Relaxed structures: Pm-3m FeNi3(111) on P6/mmm YGa2(0001)

3 cells of FeNi3(111) on 4 of YGa2(0001), with [11-2] along [11-20]; the film is strained by −3.0% and −3.0% in the plane and +3.3% along its normal. The learned potential PET-MAD placed the film on the substrate, for up to three pairs of terminations. DFT then relaxed up to 6 Å on each side of the interface, with the rest of the substrate held and the rest of the film rigid, and the same atoms of each slab alone.

The interface (18 Fe, 24 Ga, 54 Ni and 12 Y atoms), relaxed in r2SCAN+rVV10:
108
Lattice="8.3276 0 0 -4.1638 7.2119 0 0 0 35.84" pbc="T T F"
Y 2.074 3.603 6.655
Y 6.237 3.603 6.655
Y -0.008 7.209 6.655
Y 4.155 7.209 6.655
Ga 2.079 1.2 8.55
Ga 6.243 1.2 8.55
Ga -0.002 2.401 8.557
Ga 4.162 2.401 8.557
Ga -0.003 4.806 8.55
Ga 4.161 4.806 8.55
Ga -2.084 6.006 8.557
Ga 2.08 6.006 8.557
Y 2.081 3.603 10.608
Y 6.245 3.603 10.608
Y -0.001 7.209 10.608
Y 4.163 7.209 10.608
Ga 2.08 1.2 12.621
Ga 6.247 1.201 12.621
Ga -0.001 4.803 12.622
Ga 4.163 4.806 12.622
Ga 0.002 2.4 12.656
Ga 4.165 2.402 12.655
Ga -2.083 6.005 12.652
Ga 2.084 6.006 12.653
Y 2.08 3.605 14.741
Y 6.246 3.602 14.741
Y -4.161 7.208 14.74
Y 0 7.209 14.699
Ga 2.091 1.203 16.622
Ga 6.246 1.192 16.62
Ga 4.159 2.397 16.619
Ga -0.005 4.811 16.621
Ga -2.072 6.005 16.621
Ga 2.082 6.017 16.621
Ga 0.003 2.401 16.692
Ga 4.164 4.807 16.692
Fe 1.375 0.004 18.789
Ni 5.565 0.003 18.761
Ni 3.47 1.212 18.761
Ni 7.624 1.198 18.764
Ni 1.403 2.4 18.765
Fe 5.565 2.423 18.788
Ni -0.688 3.623 18.764
Ni 3.475 3.594 18.764
Ni -2.76 4.82 18.764
Fe 1.401 4.797 18.789
Ni -0.693 6.007 18.762
Ni 3.463 6.018 18.765
Fe 4.167 0.002 20.786
Ni 8.326 0.001 20.837
Ni 2.087 1.202 20.832
Ni 6.245 1.201 20.829
Fe 0.004 2.404 20.778
Ni 4.167 2.401 20.829
Ni -2.077 3.611 20.837
Ni 2.087 3.603 20.837
Ni 0.002 4.812 20.827
Fe 4.165 4.809 20.778
Ni -2.076 6.011 20.827
Ni 2.084 6.012 20.832
Ni 0.691 1.197 22.873
Ni 4.856 1.195 22.873
Fe 2.774 2.397 22.884
Ni 6.939 2.397 22.872
Ni 0.692 3.598 22.872
Ni 4.855 3.599 22.872
Fe -1.389 4.802 22.884
Ni 2.776 4.801 22.873
Ni 0.691 6.004 22.872
Ni 4.855 6.002 22.872
Ni -1.388 7.204 22.872
Fe 2.774 7.205 22.884
Ni 3.466 1.191 24.927
Ni 7.629 1.191 24.927
Ni 1.384 2.393 24.927
Fe 5.547 2.393 24.927
Ni -0.698 3.595 24.927
Ni 3.466 3.595 24.927
Fe 1.384 4.796 24.927
Ni 5.548 4.796 24.927
Ni -0.698 5.999 24.927
Ni 3.466 5.999 24.927
Fe -2.78 7.201 24.927
Ni 1.384 7.201 24.927
Ni 2.078 1.191 27.017
Ni 6.242 1.191 27.017
Fe -0.004 2.393 27.017
Ni 4.16 2.393 27.017
Ni 2.078 3.595 27.017
Ni 6.241 3.595 27.017
Ni -0.004 4.796 27.017
Fe 4.16 4.796 27.017
Ni -2.086 5.999 27.017
Ni 2.078 5.999 27.017
Fe -0.004 7.201 27.017
Ni 4.16 7.201 27.017
Ni 0.69 1.191 29.107
Ni 4.854 1.191 29.107
Fe 2.772 2.393 29.107
Ni 6.935 2.393 29.107
Ni 0.69 3.595 29.107
Ni 4.853 3.595 29.107
Fe -1.392 4.796 29.107
Ni 2.772 4.796 29.107
Ni 0.69 5.999 29.107
Ni 4.854 5.999 29.107
Ni -1.392 7.201 29.107
Fe 2.772 7.201 29.107

The strained slab of Pm-3m FeNi3(111) alone (18 Fe and 54 Ni atoms), relaxed in r2SCAN+rVV10:
72
Lattice="8.3276 0 0 -4.1638 7.2119 0 0 0 24" pbc="T T F"
Fe 1.391 0.001 6.875
Ni 5.548 0.001 6.906
Ni -0.687 1.21 6.91
Ni 3.476 1.197 6.906
Ni 1.384 2.405 6.906
Fe 5.554 2.405 6.875
Ni -0.688 3.601 6.906
Ni 3.476 3.613 6.91
Fe 1.391 4.809 6.875
Ni 5.548 4.809 6.906
Ni -0.687 6.017 6.91
Ni 3.476 6.005 6.906
Ni 0.007 0.006 8.938
Fe 4.17 0.008 8.895
Ni 2.087 1.206 8.937
Ni 6.251 1.21 8.938
Fe 0.007 2.412 8.895
Ni 4.171 2.41 8.938
Ni -2.077 3.61 8.937
Ni 2.087 3.614 8.938
Ni 0.007 4.814 8.938
Fe 4.17 4.816 8.895
Ni -2.077 6.018 8.938
Ni 2.087 6.014 8.937
Ni 0.695 1.202 10.991
Ni 4.858 1.199 10.989
Ni -1.385 2.402 10.991
Fe 2.777 2.402 10.992
Ni 0.694 3.603 10.988
Ni 4.858 3.606 10.991
Fe -1.387 4.806 10.992
Ni 2.779 4.806 10.991
Ni 0.695 6.01 10.991
Ni 4.858 6.007 10.989
Ni -1.385 7.21 10.991
Fe 2.777 7.21 10.992
Ni -0.693 1.2 13.045
Ni 3.471 1.2 13.045
Ni 1.389 2.402 13.045
Fe 5.553 2.402 13.045
Ni -0.693 3.604 13.045
Ni 3.471 3.604 13.045
Ni -2.775 4.806 13.045
Fe 1.389 4.806 13.045
Ni -0.693 6.008 13.045
Ni 3.471 6.008 13.045
Fe -2.775 7.21 13.045
Ni 1.389 7.21 13.045
Ni 2.083 1.2 15.135
Ni 6.247 1.2 15.135
Fe 0.001 2.402 15.135
Ni 4.165 2.402 15.135
Ni -2.081 3.604 15.135
Ni 2.083 3.604 15.135
Ni 0.001 4.806 15.135
Fe 4.165 4.806 15.135
Ni -2.081 6.008 15.135
Ni 2.083 6.008 15.135
Ni -4.163 7.21 15.135
Fe 0.001 7.21 15.135
Ni 0.695 1.2 17.225
Ni 4.859 1.2 17.225
Ni -1.387 2.402 17.225
Fe 2.777 2.402 17.225
Ni 0.695 3.604 17.225
Ni 4.859 3.604 17.225
Fe -1.387 4.806 17.225
Ni 2.777 4.806 17.225
Ni -3.469 6.008 17.225
Ni 0.695 6.008 17.225
Ni -1.387 7.21 17.225
Fe 2.777 7.21 17.225

The interface (18 Fe, 24 Ga, 54 Ni and 12 Y atoms), relaxed in r2SCAN+rVV10:
108
Lattice="8.3276 0 0 -4.1638 7.2119 0 0 0 36" pbc="T T F"
Ga 2.077 1.198 6.578
Ga 6.241 1.198 6.578
Ga -0.004 2.399 6.583
Ga 4.16 2.399 6.583
Ga -0.005 4.804 6.578
Ga 4.159 4.804 6.578
Ga -2.086 6.005 6.583
Ga 2.078 6.005 6.583
Y 2.082 3.603 8.397
Y 6.245 3.603 8.397
Y 0 7.209 8.397
Y 4.163 7.209 8.397
Ga 2.081 1.201 10.432
Ga 6.244 1.201 10.432
Ga -0.001 2.402 10.448
Ga 4.163 2.402 10.448
Ga -0.001 4.807 10.432
Ga 4.163 4.807 10.432
Ga -2.083 6.008 10.448
Ga 2.081 6.008 10.448
Y 2.079 3.605 12.443
Y 6.244 3.606 12.445
Y -0.004 7.208 12.444
Y 4.162 7.21 12.443
Ga 2.081 1.2 14.492
Ga 6.243 1.196 14.486
Ga -0.004 2.4 14.531
Ga 4.152 2.399 14.534
Ga -0.005 4.804 14.484
Ga 4.161 4.803 14.487
Ga -2.081 5.999 14.531
Ga 2.082 6.013 14.538
Y 6.183 3.499 16.573
Y 2.02 3.687 16.566
Y -4.065 7.2 16.566
Y -0.006 7.204 16.593
Ni 2.788 0.052 18.992
Ni 0.712 1.271 18.988
Ni 4.887 1.264 18.978
Ni -1.346 2.449 19
Ni 0.702 3.646 19.006
Ni 4.866 3.671 18.998
Ni 2.817 4.864 18.988
Ni -3.45 6.043 19.007
Ni 0.722 6.052 18.994
Fe 6.936 0.051 19.083
Fe 2.812 2.432 19.084
Fe -1.354 4.88 19.064
Fe 1.398 0.049 21.005
Fe 5.576 2.458 21.003
Fe 1.415 4.847 21.005
Ni 5.562 0.046 21.075
Ni -0.672 1.25 21.095
Ni 3.495 1.24 21.075
Ni 1.405 2.452 21.091
Ni -0.675 3.651 21.09
Ni 3.49 3.655 21.095
Ni -2.756 4.853 21.09
Ni -0.67 6.063 21.077
Ni 3.493 6.055 21.091
Ni 0.017 0.038 23.124
Fe 4.178 0.037 23.14
Ni 2.096 1.238 23.117
Ni 6.259 1.242 23.118
Fe 0.015 2.442 23.142
Ni 4.181 2.441 23.118
Ni -2.068 3.642 23.123
Ni 2.096 3.646 23.124
Ni 0.017 4.846 23.118
Fe 4.179 4.846 23.142
Ni 2.095 6.046 23.117
Ni -2.068 6.05 23.118
Ni 2.787 0.031 25.177
Fe 6.951 0.031 25.177
Ni 0.705 1.233 25.177
Ni 4.869 1.233 25.177
Ni -1.377 2.435 25.177
Fe 2.787 2.435 25.177
Ni 0.705 3.637 25.177
Ni 4.869 3.637 25.177
Fe -1.377 4.839 25.177
Ni 2.787 4.839 25.177
Ni -3.459 6.041 25.177
Ni 0.705 6.041 25.177
Fe 1.399 0.031 27.267
Ni 5.563 0.031 27.267
Ni -0.683 1.233 27.267
Ni 3.481 1.233 27.267
Ni 1.399 2.435 27.267
Fe 5.563 2.435 27.267
Ni -0.683 3.637 27.267
Ni 3.481 3.637 27.267
Ni -2.765 4.839 27.267
Fe 1.399 4.839 27.267
Ni -0.683 6.041 27.267
Ni 3.481 6.041 27.267
Ni 0.011 0.031 29.357
Fe 4.175 0.031 29.357
Ni 2.093 1.233 29.357
Ni 6.257 1.233 29.357
Fe 0.011 2.435 29.357
Ni 4.175 2.435 29.357
Ni -2.071 3.637 29.357
Ni 2.093 3.637 29.357
Ni 0.011 4.839 29.357
Fe 4.175 4.839 29.357
Ni -2.071 6.041 29.357
Ni 2.093 6.041 29.357
